Relaxed surfaces of FeCo4Ni7 (P-1)

Miller indices refer to the conventional cell with roughly a = 4.3 Å, b = 5.0 Å, c = 6.5 Å, alpha = 79.0°, beta = 72.0°, gamma = 90.0°. A slab's termination, or an adsorbate's site, needn't be the most stable one. Unless it was free, the lattice is the bulk crystal's, which may come from another functional.

A (010) slab (16 Co, 4 Fe and 28 Ni atoms, net moment 62.7 μB), relaxed in r2SCAN:
48
Lattice="6.4688 0 0 2.4976 8.0927 0 0 0 23.9492" pbc="T T F"
Ni 6.05 0.155 7.227
Co 2.186 2.191 7.575
Co 3.434 6.264 7.626
Ni 3.691 0.161 7.935
Ni 4.902 4.224 7.944
Ni 6.367 2.269 8.335
Ni 7.618 6.285 8.304
Co 1.417 0.275 8.689
Co 2.64 4.305 8.694
Ni 4.051 2.292 9.08
Ni 5.3 6.335 9.096
Fe 5.495 0.307 9.521
Fe 6.766 4.359 9.481
Ni 1.741 2.376 9.951
Ni 2.97 6.416 9.952
Co 3.171 0.344 10.341
Co 4.409 4.39 10.324
Ni 5.883 2.419 10.774
Ni 7.134 6.456 10.779
Ni 0.87 0.414 11.169
Ni 2.119 4.463 11.164
Co 3.562 2.446 11.565
Co 4.809 6.485 11.55
Ni 5.026 0.457 11.981
Ni 6.271 4.502 11.968
Co 1.267 2.514 12.384
Co 2.518 6.567 12.399
Ni 2.71 0.496 12.786
Ni 3.959 4.546 12.78
Ni 5.415 2.541 13.175
Ni 6.661 6.597 13.17
Co 0.419 0.57 13.625
Co 1.658 4.615 13.608
Ni 3.088 2.584 13.998
Ni 4.356 6.636 13.997
Fe 5.803 4.653 14.428
Fe 4.531 0.601 14.469
Ni 7.246 2.668 14.869
Ni 8.495 6.718 14.854
Co 2.189 0.654 15.255
Co 3.412 4.685 15.26
Ni 4.931 2.69 15.614
Ni 6.177 6.767 15.645
Ni 6.395 0.736 16.005
Ni 7.607 4.799 16.014
Co 3.892 6.789 16.324
Co 2.643 2.769 16.374
Ni 5.248 4.804 16.722

A (010) slab with H2O added as an adsorbate (16 Co, 4 Fe, 2 H, 28 Ni and 1 O atoms, net moment 61.7 μB), relaxed in r2SCAN with the first 31 atoms held:
51
Lattice="6.4688 0 0 2.4976 8.0927 0 0 0 23.9492" pbc="T T F"
Ni 6.05 0.155 5.977
Co 2.186 2.191 6.325
Co 3.434 6.264 6.376
Ni 3.691 0.161 6.685
Ni 4.902 4.224 6.694
Ni 6.367 2.269 7.085
Ni 7.618 6.285 7.054
Co 1.417 0.275 7.439
Co 2.64 4.305 7.444
Ni 4.051 2.292 7.83
Ni 5.3 6.335 7.846
Fe 6.766 4.359 8.231
Fe 5.495 0.307 8.271
Ni 1.741 2.376 8.701
Ni 2.97 6.416 8.702
Co 3.171 0.344 9.091
Co 4.409 4.39 9.074
Ni 5.883 2.419 9.524
Ni 7.134 6.456 9.529
Ni 0.87 0.414 9.919
Ni 2.119 4.463 9.914
Co 3.562 2.446 10.315
Co 4.809 6.485 10.3
Ni 5.026 0.457 10.731
Ni 6.271 4.502 10.718
Co 1.267 2.514 11.134
Co 2.518 6.567 11.149
Ni 2.71 0.496 11.536
Ni 3.959 4.546 11.53
Ni 5.415 2.541 11.925
Ni 6.661 6.597 11.92
Co 0.415 0.569 12.368
Co 1.66 4.615 12.359
Ni 4.353 6.629 12.745
Ni 3.089 2.589 12.774
Fe 4.532 0.603 13.219
Fe 5.802 4.656 13.175
Ni 7.252 2.667 13.617
Ni 8.495 6.713 13.601
Co 2.183 0.641 13.978
Co 3.408 4.677 14.015
Ni 4.946 2.703 14.357
Ni 6.183 6.772 14.4
Ni 6.39 0.738 14.747
Ni 7.601 4.797 14.763
Co 3.892 6.797 15.072
Co 2.61 2.756 15.177
Ni 5.245 4.822 15.467
H 2.951 0.849 16.683
O 3.099 1.776 16.944
H 4.063 1.866 16.997
